Relaxed structures: P-3m1 Ac2O3(01-11) on Fd-3m Si(100)

3 cells of Ac2O3(01-11) on 6 of Si(100), with [11-2-3] along [011]; the film is strained by +3.2% and −2.8% in the plane and +0.5% along its normal. The learned potential PET-MAD placed the film on the substrate, for up to three pairs of terminations. DFT then relaxed up to 6 Å on each side of the interface, with the rest of the substrate held and the rest of the film rigid, and the same atoms of each slab alone.

The strained slab of P-3m1 Ac2O3(01-11) alone (36 Ac and 54 O atoms), relaxed in r2SCAN+rVV10:
90
Lattice="-7.6806 0 0 -3.8403 -11.5209 0 0 0 30.24" pbc="T T F"
O -6 -10.313 6.524
O -4.721 -6.473 6.525
O -3.441 -2.632 6.525
Ac -6.459 -8.007 7.128
Ac -5.179 -4.167 7.128
Ac -3.898 -0.326 7.127
O -9.286 -9.611 7.589
O -8.006 -5.771 7.589
O -6.726 -1.931 7.588
Ac -3.948 -10.984 7.69
Ac -2.668 -7.143 7.69
Ac -1.388 -3.303 7.69
O -4.444 -8.68 8.381
O -3.164 -4.84 8.381
O -1.884 -0.999 8.381
O -7.053 -8.069 9.487
O -5.774 -4.229 9.487
O -4.493 -0.389 9.486
Ac -8.864 -9.602 10.172
Ac -7.584 -5.762 10.172
Ac -6.304 -1.921 10.172
O -3.731 -11.05 10.355
O -2.451 -7.21 10.355
O -1.171 -3.37 10.355
Ac -4.985 -8.692 10.751
Ac -3.704 -4.851 10.751
Ac -2.425 -1.011 10.751
O -6.752 -10.241 11.459
O -5.471 -6.401 11.459
O -4.191 -2.561 11.459
O -9.453 -9.561 12.594
O -8.173 -5.721 12.594
O -6.893 -1.881 12.594
Ac -11.221 -11.092 13.298
Ac -9.941 -7.252 13.298
Ac -8.661 -3.412 13.298
O -4.807 -8.733 13.564
O -3.527 -4.893 13.564
O -2.247 -1.052 13.564
Ac -7.355 -10.217 13.828
Ac -6.075 -6.377 13.828
Ac -4.795 -2.537 13.828
O -7.852 -7.911 14.535
O -6.572 -4.071 14.535
O -5.292 -0.23 14.535
O -4.114 -11.017 15.691
O -2.834 -7.177 15.691
O -1.554 -3.337 15.691
Ac -4.602 -8.708 16.395
Ac -3.322 -4.868 16.395
Ac -2.042 -1.028 16.395
O -7.149 -10.189 16.661
O -5.869 -6.349 16.661
O -4.589 -2.508 16.661
Ac -8.417 -7.833 16.925
Ac -7.137 -3.993 16.925
Ac -5.856 -0.152 16.925
O -10.193 -9.367 17.631
O -8.913 -5.527 17.631
O -7.633 -1.686 17.631
O -5.175 -8.633 18.787
O -3.895 -4.793 18.787
O -2.615 -0.953 18.787
Ac -6.921 -10.188 19.435
Ac -5.641 -6.348 19.435
Ac -4.361 -2.507 19.435
O -8.22 -7.862 19.771
O -6.94 -4.021 19.771
O -5.66 -0.181 19.771
Ac -10.748 -9.305 20.016
Ac -9.468 -5.465 20.016
Ac -8.188 -1.624 20.016
O -4.872 -10.823 20.688
O -3.591 -6.983 20.688
O -2.311 -3.142 20.688
O -7.49 -10.228 21.759
O -6.21 -6.387 21.759
O -4.93 -2.547 21.759
O -10.306 -9.283 22.502
Ac -7.962 -7.923 22.455
O -9.026 -5.442 22.502
Ac -6.682 -4.082 22.455
O -7.746 -1.602 22.502
Ac -5.402 -0.242 22.455
Ac -5.466 -10.936 23.033
Ac -4.186 -7.096 23.033
Ac -2.906 -3.256 23.033
O -5.917 -8.617 23.529
O -4.637 -4.777 23.529
O -3.357 -0.936 23.529
